Relaxed structures from a DFT study of these cases:
- an O vacancy near the interface of amorphous Al2O3 on amorphous InGa3Zn2O8
- an O vacancy with added 2 H near the interface of amorphous Al2O3 on amorphous InGa3Zn2O8

They can include metastable forms and reference structures, such as a clean host or a free molecule. Learned potentials proposed many of the starting structures, and made any amorphous part.

A periodic cell (Al52Ga30H2In10O157Zn20, charge +2), relaxed in r2SCAN:
271
Lattice="11 0 0 0 11 0 0 0 25.3497" pbc="T T T"
O 7.845 9.371 0.211
Ga 8.325 3.914 0.264
O 0.286 9.915 0.285
In 2.508 3.898 0.43
Zn 7.404 0.281 0.569
Zn 3.605 0.672 0.673
O 5.574 7.202 0.655
Ga 5.527 5.235 0.93
Ga 9.578 9.099 0.923
Ga 3.458 7.357 0.963
O 3.678 5.475 1.129
O 8.954 5.484 1.1
O 5.82 3.184 1.195
In 0 6.2 1.242
O 1.532 7.731 1.163
O 8.992 2.84 1.62
O 3.021 2.289 1.671
Zn 10.93 2.888 1.693
O 3.307 10.089 1.711
O 0.389 1.012 1.754
Zn 1.458 9.67 1.896
O 6.267 0.324 2.155
O 9.009 10.521 2.157
O 0.814 4.467 2.316
O 9.882 7.784 2.323
Ga 6.052 2.066 2.605
Zn 8.317 6.4 2.739
O 6.007 5.499 2.758
O 3.946 7.817 2.767
Ga 10.335 0.361 3.123
O 7.255 7.988 3.054
Zn 8.667 3.662 3.287
Ga 5.631 7.264 3.318
Ga 2.829 1.983 3.444
Ga 3.874 9.854 3.433
In 7.313 10.002 3.431
O 0.407 9.814 3.607
Zn 4.777 4.534 3.846
O 7.298 2.387 3.935
O 4.66 2.497 3.864
O 0.962 6.704 3.864
Ga 10.722 8.058 3.965
O 2.873 0.319 4.124
Ga 1.292 4.8 4.077
O 10.042 1.773 4.307
O 8.713 5.236 4.287
Zn 2.801 7.133 4.297
O 5.442 9.794 4.402
O 1.782 2.931 4.581
O 3.14 5.207 4.667
O 8.553 10.639 5.025
O 2.982 8.897 5.053
Zn 1.621 10.335 5.147
Ga 8.34 1.503 5.216
O 5.221 7.211 5.155
Ga 5.461 2.436 5.579
O 5.902 4.228 5.567
O 10.094 7.992 5.665
O 0.54 4.663 5.821
Zn 10.746 2.861 5.86
Ga 4.666 8.84 5.932
O 6.702 1.254 6.242
In 7.823 4.95 6.195
Zn 4.784 5.793 6.329
O 8.808 2.86 6.486
In 2.445 3.812 6.542
Zn 10.758 6.272 6.611
In 9.168 9.555 6.729
O 0.602 10.26 6.734
O 4.043 2.363 6.784
O 4.621 10.437 7.009
O 7.128 9.158 7.355
Ga 6.402 10.826 7.357
O 0.977 2.425 7.489
O 9.178 5.729 7.493
O 1.386 6.972 7.464
O 6.314 5.915 7.573
O 3.669 5.04 7.73
Ga 0.86 8.657 7.735
O 4.295 8.046 7.761
Zn 1.431 0.547 7.901
O 8.867 0.253 8.131
Ga 4.397 1.799 8.493
In 8.044 2.208 8.454
O 10.148 8.806 8.476
Ga 3.825 9.753 8.564
Zn 2.93 6.671 8.696
In 6.222 7.679 8.684
O 6.085 1.024 8.803
Ga 5.439 4.767 8.898
O 2.072 9.34 8.918
O 3.127 0.585 9.005
O 7.131 3.957 9.065
Ga 0.394 2.719 9.261
Zn 8.832 5.096 9.271
O 9.664 3.182 9.531
O 4.517 3.22 9.664
O 0.317 0.811 9.763
O 1.617 3.973 9.842
O 4.866 6.268 9.895
Ga 9.495 7.893 9.921
O 5.28 9.607 9.932
Ga 9.583 10.968 9.856
O 7.776 7.265 9.962
O 10.159 6.252 10.303
Zn 1.823 10.592 10.501
O 8.201 1.049 10.621
Zn 6.288 0.462 10.696
O 2.329 6.955 10.729
H 5.015 9.106 10.718
Ga 3.109 3.475 10.796
O 9.681 9.469 10.991
In 0.803 5.484 11.233
O 2.612 1.826 11.581
In 9.189 2.647 11.691
Zn 7.609 6.315 11.714
Ga 4.137 6.551 11.657
H 3.467 1.398 11.848
Ga 2.065 8.627 11.903
O 10.948 3.669 12.027
O 3.504 4.763 12.036
O 8.117 4.499 12.094
O 5.148 0.911 12.199
O 5.87 7.079 12.283
O 10.368 1.048 12.803
Ga 9.759 9.081 12.846
Ga 1.197 1.312 12.898
O 3.433 7.806 12.979
O 8.352 7.869 12.963
O 0.489 8.299 12.966
O 0.812 5.642 13.34
Ga 6.143 1.859 13.442
Ga 6.621 8.223 13.548
Zn 4.228 10.453 13.461
O 8.01 2.08 13.572
O 2.202 10.925 13.558
O 5.969 3.665 13.658
Zn 4.124 4.227 13.742
Al 0.161 4.067 13.804
Al 7.797 4.124 13.791
O 6.239 10.035 13.851
O 1.338 2.734 13.98
Al 0.734 7.099 14.269
O 9.624 10.034 14.42
O 9.505 4.05 14.533
Ga 9.425 0.951 14.557
O 7.453 5.635 14.755
O 4.175 5.797 14.987
Al 3.762 7.651 14.966
O 3.57 9.428 15.038
O 5.441 1.359 15.138
O 5.781 7.635 15.139
O 2.094 6.935 15.333
O 10.329 7.29 15.285
Al 2.167 10.462 15.321
Al 6.381 10.85 15.445
O 3.285 3.498 15.457
Al 5.848 5.814 15.629
Al 8.778 6.495 15.672
O 10.521 1.933 15.844
Al 1.468 2.567 15.769
O 0.81 4.326 15.771
Al 2.506 5.191 15.791
O 8.007 0.383 15.897
Al 9.963 9.004 15.907
O 2.32 1.056 16.022
O 0.69 9.67 16.003
O 8.296 8.217 16.089
Al 4.75 2.742 16.16
Al 9.8 3.584 16.332
O 5.81 4.151 16.457
O 5.749 9.774 16.652
Al 6.662 8.212 16.757
O 8.112 2.887 16.919
O 9.002 5.202 16.892
O 4.029 7.685 17.058
O 6.699 6.375 17.188
Al 7.337 4.434 17.344
Al 8.001 1.228 17.473
O 2.601 5.286 17.549
Al 4.292 9.341 17.539
O 2.853 10.246 17.47
O 4.361 1.987 17.666
O 1.585 2.621 17.741
Al 1.124 9.644 17.749
Al 2.712 1.092 17.879
Al 2.828 6.937 18.11
O 10.241 9.15 18.093
O 10.373 3.515 18.155
Al 1.242 4.358 18.335
O 1.444 8.003 18.265
O 6.598 0.616 18.353
O 9.437 0.869 18.435
O 0.949 0.25 18.547
Al 10.98 1.85 18.502
O 6.909 8.509 18.51
O 0.194 5.774 18.551
Al 9.542 5.079 18.917
Al 7.312 6.799 18.95
Al 10.793 7.467 18.964
O 7.572 4.773 19.073
O 9.055 6.871 19.081
Al 5.21 1.555 19.199
Al 9.563 10.324 19.32
O 4.659 9.37 19.352
Al 6.477 9.998 19.517
O 3.407 0.947 19.626
O 3.517 6.782 19.72
O 1.943 4.279 20.056
O 6.018 6.409 20.109
O 0.537 1.939 20.216
O 6.068 2.837 20.177
O 8.094 10.242 20.227
Al 1.086 0.195 20.442
Al 6.213 4.643 20.526
Al 4.93 7.802 20.502
O 5.652 0.384 20.584
O 9.884 4.735 20.644
O 2.188 9.769 20.563
O 0.237 7.506 20.688
O 10.555 10.338 20.745
Al 3.862 10.518 20.662
Al 3.021 5.498 20.813
Al 1.382 3.049 21.228
O 6.297 8.818 21.191
O 4.44 4.576 21.36
Al 6.673 1.689 21.548
Al 0.133 5.838 21.541
Al 1.785 8.191 21.506
O 3.708 8.253 21.792
O 8.355 2.376 21.942
O 1.899 6.293 21.918
Al 7.684 9.658 21.858
O 7.27 4.881 22.014
Al 8.95 4.231 22.077
O 1.076 0.454 22.245
O 2.755 2.471 22.242
O 0.498 4.008 22.383
O 3.95 10.946 22.483
Al 10.696 10.233 22.569
O 7.06 0.135 22.728
Al 4.212 3.386 22.655
O 9.15 9.091 22.699
O 5.692 2.443 22.849
O 9.851 5.993 22.801
Al 2.537 0.854 23.037
O 0.886 8.872 23.016
O 5.075 6.41 23.32
Al 6.64 5.772 23.411
Al 4.262 7.915 23.418
Al 9.322 7.491 23.526
Al 5.426 10.823 23.485
Al 8.784 1.764 23.562
O 10.068 0.564 23.896
O 9.335 3.614 23.919
O 7.633 7.142 23.966
O 5.495 9.124 24.003
Al 0.107 3.998 24.064
O 4.105 3.482 24.425
O 2.959 8.043 24.591
O 2.166 0.572 24.697
Al 5.756 2.588 24.755
O 6.696 4.612 24.81
Al 1.125 8.42 24.761
O 5.217 0.829 24.923
O 7.581 1.958 24.861
O 0.969 5.201 24.987
O 10.331 7.733 24.971
Al 6.639 8.205 25.018
O 0.593 2.633 25.087
Al 0.468 0.77 25.245

A periodic cell (Al52Ga30H2In10O157Zn20, charge +4), relaxed in HSE06:
271
Lattice="11 0 0 0 11 0 0 0 25.3497" pbc="T T T"
Ga 8.339 3.926 0.246
O 7.858 9.364 0.2
O 0.299 9.914 0.313
In 2.532 3.866 0.394
Zn 7.426 0.278 0.626
O 5.619 7.152 0.604
Zn 3.613 0.721 0.724
Ga 5.552 5.225 0.929
Ga 3.448 7.282 0.94
Ga 9.575 9.12 0.909
O 3.692 5.431 1.102
O 8.903 5.522 1.066
O 5.81 3.197 1.205
In 10.947 6.209 1.19
O 1.532 7.727 1.159
O 8.992 2.89 1.626
O 0.347 1.046 1.745
Zn 10.939 2.93 1.675
O 2.957 2.328 1.753
Zn 1.46 9.616 1.923
O 3.16 10.429 2.08
O 6.262 0.365 2.201
O 8.966 10.528 2.161
O 9.84 7.796 2.293
O 0.673 4.558 2.368
Ga 6.027 2.103 2.628
Zn 8.243 6.429 2.7
O 3.932 7.849 2.668
O 5.962 5.536 2.774
Ga 10.28 0.41 3.089
O 7.205 8.033 3.107
Zn 8.645 3.696 3.292
Ga 5.573 7.316 3.293
Ga 2.739 2.012 3.522
In 7.254 10.036 3.474
O 0.335 9.85 3.619
Ga 3.787 10.116 3.72
Zn 4.702 4.571 3.823
O 4.606 2.522 3.888
O 0.934 6.817 3.918
Ga 10.622 8.085 3.931
O 7.241 2.459 3.976
Ga 1.203 4.924 4.09
Zn 2.815 7.19 4.173
O 9.989 1.799 4.291
O 8.663 5.293 4.268
O 5.402 9.9 4.522
O 2.744 0.508 4.62
O 1.69 3.05 4.581
O 3.089 5.263 4.654
O 2.948 8.936 5.012
O 8.502 10.674 5.044
O 5.105 7.284 5.135
Ga 8.315 1.538 5.223
Zn 1.337 10.023 5.247
Ga 5.477 2.509 5.558
O 5.878 4.294 5.612
O 10.107 8.181 5.67
Zn 10.764 2.912 5.807
O 0.494 4.816 5.856
Ga 4.584 8.853 6.015
O 6.656 1.295 6.23
In 7.817 5.022 6.17
Zn 4.802 5.851 6.317
O 8.791 2.915 6.471
In 2.379 3.942 6.505
Zn 2.723 0.739 6.698
Zn 10.774 6.477 6.654
O 3.997 2.359 6.795
In 8.954 9.508 6.751
O 4.471 10.495 7.02
O 1.308 10.386 7.104
O 1.041 2.463 7.337
O 6.937 9.19 7.273
Ga 6.273 10.887 7.342
O 9.119 5.915 7.439
O 6.246 6.094 7.621
O 1.287 7.269 7.603
O 3.645 5.079 7.688
O 4.07 8.166 7.854
O 8.784 0.247 8.073
Ga 0.958 8.934 8.151
In 8.01 2.227 8.404
O 10.115 8.976 8.534
Ga 4.488 1.954 8.569
Zn 2.833 6.618 8.618
O 6.11 1.127 8.763
In 6.087 7.837 8.819
Ga 3.887 9.819 8.79
O 3.268 0.635 8.942
O 7.063 3.997 8.935
Ga 5.418 4.881 8.879
Ga 0.303 2.668 9.002
Zn 8.728 5.128 9.14
O 9.618 3.261 9.451
O 4.456 3.361 9.692
O 2.032 9.393 9.813
O 5.388 9.648 9.838
Ga 9.508 10.933 9.789
O 0.05 1.006 9.892
O 1.51 3.818 9.867
O 4.817 6.329 9.912
Ga 9.398 7.931 9.906
O 7.677 7.39 10.016
Zn 1.788 0.357 10.076
O 9.904 6.236 10.36
O 1.885 6.641 10.391
Zn 6.292 0.21 10.623
O 8.141 1.008 10.57
Ga 3.042 3.475 10.843
O 9.688 9.475 10.99
In 0.51 5.258 11.104
Ga 1.922 8.173 11.337
O 2.431 1.726 11.511
In 9.057 2.575 11.617
Zn 7.777 6.313 11.742
Ga 4.392 6.534 11.689
O 5.327 1.07 12.123
O 10.907 3.456 12.115
O 8.195 4.448 12.119
O 3.556 4.781 12.051
O 3.443 8.009 12.304
Ga 0.835 1.795 12.545
O 5.994 6.863 12.519
Zn 3.63 0.577 12.658
O 10.268 0.94 12.777
O 0.662 8.409 12.797
Ga 9.779 9.104 12.82
O 8.455 7.827 12.973
O 0.686 5.648 13.177
H 1.598 10.083 13.162
Ga 6.268 1.833 13.49
O 2.062 10.853 13.541
O 8.1 2.1 13.625
Ga 6.714 8.219 13.582
O 6.07 3.645 13.735
Zn 4.26 4.245 13.73
Al 7.888 4.093 13.823
H 3.482 8.95 13.754
O 1.417 2.74 13.946
Al 0.224 4.112 13.923
O 6.545 10 13.858
Al 0.856 7.101 14.109
O 9.757 9.983 14.433
Ga 9.471 0.897 14.578
O 9.578 4.072 14.612
O 3.51 9.131 14.729
O 7.582 5.61 14.779
O 5.523 1.314 15.135
O 4.324 5.726 15.112
O 2.233 6.804 15.146
O 10.471 7.255 15.176
O 5.873 7.584 15.22
Al 3.94 7.483 15.349
O 3.391 3.446 15.428
Al 2.312 10.361 15.415
Al 6.45 10.784 15.407
Al 1.541 2.506 15.725
O 0.925 4.309 15.711
Al 6.022 5.739 15.664
Al 8.951 6.408 15.652
O 10.608 1.912 15.82
Al 2.605 5.098 15.797
O 8.075 0.346 15.909
O 2.44 1.011 15.933
Al 10.081 8.926 15.865
O 0.804 9.574 15.999
Al 4.864 2.705 16.148
O 8.456 8.117 16.124
Al 9.843 3.515 16.384
O 5.941 4.088 16.49
O 5.78 9.699 16.615
Al 6.811 8.173 16.768
O 9.096 5.157 16.94
O 8.21 2.83 16.991
O 4.035 7.67 17.14
O 6.781 6.333 17.237
O 2.976 10.147 17.265
Al 7.434 4.383 17.406
Al 8.076 1.157 17.495
O 2.647 5.258 17.549
O 4.454 1.943 17.645
O 1.679 2.575 17.682
Al 4.427 9.307 17.665
Al 2.816 1.061 17.835
Al 1.185 9.582 17.756
O 10.346 9.111 18.126
O 10.496 3.475 18.163
Al 2.863 6.866 18.21
O 1.526 7.968 18.308
O 6.673 0.539 18.373
O 9.548 0.803 18.419
Al 1.303 4.308 18.357
O 1.111 0.205 18.499
Al 0.088 1.789 18.473
O 6.97 8.487 18.518
O 0.273 5.747 18.579
Al 9.619 5.059 18.949
Al 7.382 6.763 18.978
Al 10.857 7.437 19.007
O 7.658 4.736 19.119
O 9.125 6.845 19.112
Al 5.29 1.497 19.196
Al 9.631 10.277 19.337
O 4.725 9.317 19.413
O 3.522 0.844 19.559
Al 6.558 9.953 19.576
O 3.595 6.726 19.779
O 2.01 4.238 20.067
O 6.09 6.371 20.132
O 0.65 1.888 20.177
O 6.125 2.792 20.18
O 8.174 10.214 20.259
Al 1.167 0.155 20.444
Al 6.273 4.598 20.547
O 5.722 0.344 20.61
Al 5.01 7.742 20.588
O 2.258 9.741 20.57
O 9.953 4.697 20.667
O 0.305 7.471 20.72
O 10.64 10.307 20.738
Al 3.933 10.476 20.705
Al 3.081 5.445 20.865
Al 1.431 3.006 21.234
O 6.38 8.789 21.206
O 4.502 4.522 21.381
Al 1.841 8.167 21.533
Al 6.727 1.659 21.562
Al 0.198 5.8 21.57
O 3.759 8.268 21.813
O 1.962 6.264 21.945
Al 7.747 9.647 21.895
O 8.399 2.35 21.956
O 7.319 4.847 22.029
Al 8.992 4.199 22.087
O 1.127 0.437 22.245
O 2.804 2.422 22.233
O 0.565 3.976 22.39
O 4 10.936 22.507
Al 10.753 10.222 22.572
Al 4.259 3.322 22.655
O 9.219 9.077 22.703
O 7.119 0.118 22.76
O 9.914 5.96 22.82
O 5.731 2.382 22.866
O 0.942 8.868 23.029
Al 2.577 0.824 23.063
O 5.126 6.439 23.247
Al 6.67 5.76 23.403
Al 4.303 7.928 23.444
Al 9.367 7.468 23.513
Al 5.473 10.838 23.517
Al 8.804 1.734 23.579
O 10.113 0.556 23.899
O 9.369 3.592 23.926
O 7.674 7.131 23.936
O 5.53 9.131 24.019
Al 0.135 3.986 24.06
O 4.124 3.436 24.417
O 2.993 8.048 24.616
O 2.197 0.546 24.726
Al 5.79 2.575 24.768
O 6.697 4.585 24.793
Al 1.142 8.424 24.771
O 7.605 1.941 24.881
O 5.227 0.822 24.966
O 0.983 5.178 25.008
O 10.358 7.737 24.962
Al 6.68 8.182 24.998
O 0.645 2.631 25.084
Al 0.49 0.769 25.257

A periodic cell (Al52Ga30H2In10O157Zn20, charge +4), relaxed in HSE06:
271
Lattice="11 0 0 0 11 0 0 0 25.3497" pbc="T T T"
Ga 8.346 3.916 0.243
O 7.866 9.36 0.211
O 0.322 9.912 0.324
In 2.541 3.861 0.389
Zn 7.367 0.26 0.554
O 5.646 7.148 0.63
Zn 3.627 0.725 0.731
Ga 5.564 5.218 0.929
Ga 3.444 7.269 0.942
Ga 9.592 9.118 0.919
O 3.704 5.424 1.09
O 8.906 5.517 1.057
O 5.82 3.188 1.207
In 10.948 6.199 1.169
O 1.537 7.719 1.158
O 9.011 2.888 1.622
Zn 10.955 2.932 1.684
O 0.373 1.05 1.756
O 2.969 2.335 1.758
Zn 1.5 9.603 1.926
O 3.174 10.463 2.122
O 6.293 0.364 2.171
O 9.021 10.499 2.183
O 9.869 7.773 2.3
O 0.676 4.573 2.376
Ga 6.054 2.091 2.627
Zn 8.264 6.418 2.704
O 3.943 7.843 2.658
O 5.982 5.525 2.772
Ga 10.328 0.391 3.105
O 7.237 8.029 3.097
Ga 5.598 7.32 3.246
Zn 8.649 3.686 3.285
In 7.298 10.04 3.434
Ga 2.744 2.01 3.526
O 0.386 9.829 3.632
Zn 4.754 4.543 3.84
Ga 3.801 10.172 3.768
O 4.627 2.489 3.892
O 1.02 6.835 3.94
Ga 10.678 8.064 3.919
O 7.273 2.431 3.972
Ga 1.245 4.949 4.084
Zn 2.899 7.215 4.219
O 10.017 1.77 4.313
O 8.676 5.275 4.271
O 5.454 9.948 4.475
O 1.705 3.075 4.574
O 2.718 0.534 4.666
O 3.142 5.264 4.673
O 5.165 7.309 5.113
O 3.047 8.959 5.062
O 8.501 10.656 5.058
Ga 8.337 1.532 5.244
Zn 1.392 9.956 5.271
Ga 5.465 2.464 5.579
O 5.88 4.258 5.623
O 10.178 8.142 5.668
Zn 10.786 2.942 5.771
O 0.534 4.835 5.868
Ga 4.767 8.918 5.997
In 7.824 5.009 6.171
O 6.708 1.345 6.287
Zn 4.823 5.872 6.284
O 8.845 2.92 6.485
In 2.417 3.981 6.495
Zn 2.456 0.895 6.741
Zn 10.8 6.458 6.707
In 8.94 9.403 6.69
O 3.962 2.351 6.787
O 4.689 10.533 7.013
O 1.241 10.37 7.107
O 6.936 9.089 7.22
O 1.083 2.443 7.314
O 9.113 5.932 7.431
Ga 6.51 10.897 7.439
O 6.251 6.073 7.597
O 3.659 5.122 7.683
O 1.234 7.274 7.77
O 4.09 8.198 7.878
O 8.545 0.189 8.034
Ga 0.895 8.97 8.22
In 8.004 2.28 8.424
Ga 4.468 1.9 8.532
Zn 2.878 6.677 8.633
O 10.021 9.056 8.564
Ga 4.078 9.887 8.678
O 6.103 1.158 8.816
Ga 5.399 4.853 8.848
In 6.125 7.788 8.825
O 3.237 0.559 8.906
Ga 0.292 2.658 8.982
O 7.065 4.028 8.971
Zn 8.728 5.204 9.172
O 9.63 3.293 9.444
O 4.421 3.324 9.647
O 0.005 0.947 9.738
Ga 9.458 10.88 9.72
O 1.522 3.787 9.841
O 5.5 9.642 9.826
O 4.846 6.311 9.892
Ga 9.395 7.916 9.946
O 1.755 9.38 9.92
O 7.728 7.184 9.988
Zn 1.756 0.328 10.093
O 10.137 6.296 10.239
O 8.169 1.029 10.54
O 2.168 6.589 10.591
Zn 6.316 0.248 10.651
Ga 3.039 3.386 10.836
O 9.574 9.463 11.014
In 0.593 5.224 11.118
Ga 1.737 8.196 11.345
O 2.42 1.663 11.495
In 9.087 2.573 11.623
Ga 4.207 6.477 11.605
Zn 7.583 6.276 11.795
O 5.296 1.063 12.129
O 10.944 3.425 12.112
O 8.205 4.467 12.116
O 3.528 4.705 12.051
O 3.381 8.17 12.225
O 5.798 6.902 12.494
Ga 0.866 1.711 12.613
Zn 3.638 0.474 12.7
O 10.247 0.94 12.777
O 0.559 8.361 12.811
Ga 9.661 9.078 12.842
O 8.319 7.815 12.957
H 3.465 8.575 13.144
O 0.68 5.63 13.189
H 1.54 10.099 13.167
Ga 6.243 1.842 13.488
O 1.972 10.904 13.501
O 8.078 2.096 13.606
Ga 6.59 8.236 13.576
O 6.062 3.657 13.706
Zn 4.253 4.253 13.749
Al 7.881 4.09 13.82
O 6.501 10.024 13.845
Al 0.217 4.083 13.921
O 1.431 2.731 13.959
Al 0.795 7.078 14.141
O 9.714 9.972 14.435
Ga 9.44 0.894 14.579
O 9.564 4.048 14.598
O 3.449 9.123 14.685
O 7.55 5.607 14.776
O 5.502 1.332 15.135
O 4.282 5.76 15.097
O 2.176 6.792 15.163
O 10.41 7.252 15.183
O 5.851 7.596 15.227
Al 3.871 7.55 15.342
O 3.376 3.452 15.441
Al 2.334 10.303 15.403
Al 6.411 10.791 15.405
Al 1.537 2.482 15.736
O 0.9 4.287 15.72
Al 5.979 5.758 15.663
Al 8.891 6.425 15.677
O 10.589 1.899 15.813
Al 2.581 5.101 15.799
O 8.042 0.35 15.903
O 2.431 0.977 15.926
Al 10.057 8.932 15.884
O 0.779 9.572 16.002
O 8.427 8.137 16.142
Al 4.84 2.708 16.162
Al 9.838 3.512 16.374
O 5.913 4.099 16.484
O 5.758 9.712 16.625
Al 6.782 8.186 16.771
O 9.079 5.152 16.932
O 8.192 2.83 16.98
O 4.02 7.663 17.147
O 6.773 6.337 17.228
O 2.95 10.147 17.311
Al 7.416 4.383 17.393
Al 8.057 1.158 17.492
O 2.629 5.252 17.552
O 4.437 1.936 17.653
O 1.664 2.557 17.681
Al 4.403 9.302 17.666
Al 2.8 1.039 17.835
Al 1.168 9.579 17.754
O 10.325 9.107 18.127
O 10.482 3.468 18.16
Al 2.844 6.862 18.209
O 1.504 7.962 18.308
O 6.66 0.542 18.379
O 9.527 0.803 18.417
Al 1.287 4.299 18.354
O 1.081 0.197 18.511
Al 0.071 1.782 18.478
O 6.947 8.483 18.523
O 0.258 5.738 18.583
Al 9.603 5.051 18.945
Al 7.367 6.761 18.973
Al 10.842 7.431 19.007
O 7.641 4.732 19.11
O 9.11 6.838 19.107
Al 5.274 1.495 19.203
Al 9.622 10.278 19.337
O 4.713 9.316 19.417
O 3.502 0.844 19.571
Al 6.545 9.954 19.575
O 3.582 6.725 19.776
O 2.005 4.23 20.063
O 6.079 6.368 20.132
O 0.635 1.885 20.182
O 6.116 2.789 20.184
O 8.163 10.209 20.257
Al 1.159 0.15 20.444
Al 6.266 4.595 20.544
O 5.71 0.342 20.614
Al 4.999 7.743 20.578
O 2.248 9.733 20.577
O 9.94 4.695 20.665
O 0.292 7.467 20.721
O 10.627 10.308 20.743
Al 3.92 10.472 20.705
Al 3.072 5.441 20.86
Al 1.43 3 21.23
O 6.37 8.784 21.211
O 4.496 4.524 21.384
Al 1.834 8.159 21.533
Al 6.724 1.654 21.561
Al 0.189 5.795 21.564
O 3.755 8.252 21.817
O 1.952 6.258 21.941
Al 7.743 9.638 21.892
O 8.398 2.344 21.955
O 7.314 4.843 22.028
Al 8.987 4.192 22.085
O 1.124 0.433 22.249
O 2.801 2.418 22.234
O 0.561 3.97 22.384
O 3.992 10.926 22.51
Al 10.749 10.219 22.574
Al 4.258 3.317 22.652
O 9.214 9.074 22.705
O 7.115 0.109 22.759
O 9.914 5.956 22.824
O 5.729 2.377 22.864
O 0.94 8.863 23.032
Al 2.574 0.821 23.064
O 5.124 6.427 23.281
Al 6.672 5.755 23.405
Al 4.306 7.922 23.445
Al 9.37 7.466 23.513
Al 5.469 10.826 23.507
Al 8.816 1.735 23.577
O 10.117 0.551 23.907
O 9.376 3.587 23.922
O 7.678 7.126 23.936
O 5.535 9.124 24.025
Al 0.142 3.979 24.055
O 4.127 3.422 24.416
O 3 8.051 24.622
O 2.211 0.549 24.733
Al 5.797 2.577 24.762
O 6.701 4.574 24.79
Al 1.149 8.427 24.773
O 7.61 1.947 24.869
O 5.246 0.81 24.965
O 0.993 5.171 25
O 10.36 7.741 24.964
Al 6.689 8.174 25.003
O 0.651 2.628 25.087
Al 0.501 0.766 25.267
